Relaxed structures from a DFT study of the gas-phase ligand exchange Cu(acac)2 + BH3 → CuH(acac) + BH2OC(CH3)(CHC(CH3)(O)); acac: acetylacetonate

They can include metastable forms and fragments. Learned potentials proposed many of the starting structures.

The products' complex (1 B, 10 C, 1 Cu, 17 H and 4 O atoms, doublet), relaxed in ωB97X-D3(BJ):
33
pbc="F F F"
Cu -1.488 0.804 0.147
C 0.493 0.264 -3.578
H 1.353 0.91 -3.347
H -0.188 0.851 -4.215
H 0.828 -0.622 -4.134
C -0.233 -0.089 -2.299
O -0.492 0.893 -1.535
C -0.57 -1.43 -2.05
H -0.267 -2.173 -2.789
C -1.349 -1.876 -0.957
C -1.701 -3.346 -0.868
H -2.792 -3.453 -0.977
H -1.437 -3.722 0.132
H -1.201 -3.952 -1.636
O -1.809 -1.153 -0.027
C 2.519 0.29 -0.261
H 3.464 0.178 0.295
H 2.706 0.894 -1.158
H 2.16 -0.71 -0.543
C 1.513 0.973 0.609
O 1.43 2.25 0.511
C 0.737 0.268 1.547
H 0.792 -0.818 1.598
C 0.151 0.998 2.593
C -0.384 0.358 3.831
H -0.097 0.952 4.71
H -0.047 -0.68 3.937
H -1.484 0.374 3.753
O 0.067 2.282 2.533
B 0.218 2.881 1.159
H -0.781 2.515 0.495
H -2.445 1.014 1.309
H 0.33 4.072 1.213

The reactants' complex (1 B, 10 C, 1 Cu, 17 H and 4 O atoms, doublet), relaxed in ωB97X-D3(BJ):
33
pbc="F F F"
Cu 0.576 -0.368 -0.047
C -0.907 -4.109 1.132
H -1.928 -3.956 0.75
H -0.372 -4.728 0.395
H -0.949 -4.634 2.095
C -0.221 -2.768 1.234
O -0.13 -2.129 0.137
C 0.258 -2.323 2.478
H 0.113 -2.968 3.344
C 0.938 -1.108 2.665
C 1.447 -0.738 4.038
H 1.235 -1.512 4.787
H 0.979 0.21 4.344
H 2.532 -0.564 3.982
O 1.183 -0.252 1.756
C -0.986 0.415 -3.869
H -1.997 0.845 -3.807
H -1.038 -0.637 -4.175
H -0.419 0.997 -4.613
C -0.323 0.538 -2.526
O 0.169 -0.473 -2
C -0.329 1.849 -1.871
H -0.652 2.655 -2.539
C 0.856 2.204 -1.085
C 1.298 3.64 -1.081
H 2.098 3.792 -0.346
H 0.433 4.277 -0.842
H 1.651 3.919 -2.087
O 1.48 1.378 -0.401
B -1.57 1.676 -0.654
H -1.638 2.731 -0.054
H -1.189 0.764 0.087
H -2.599 1.376 -1.228
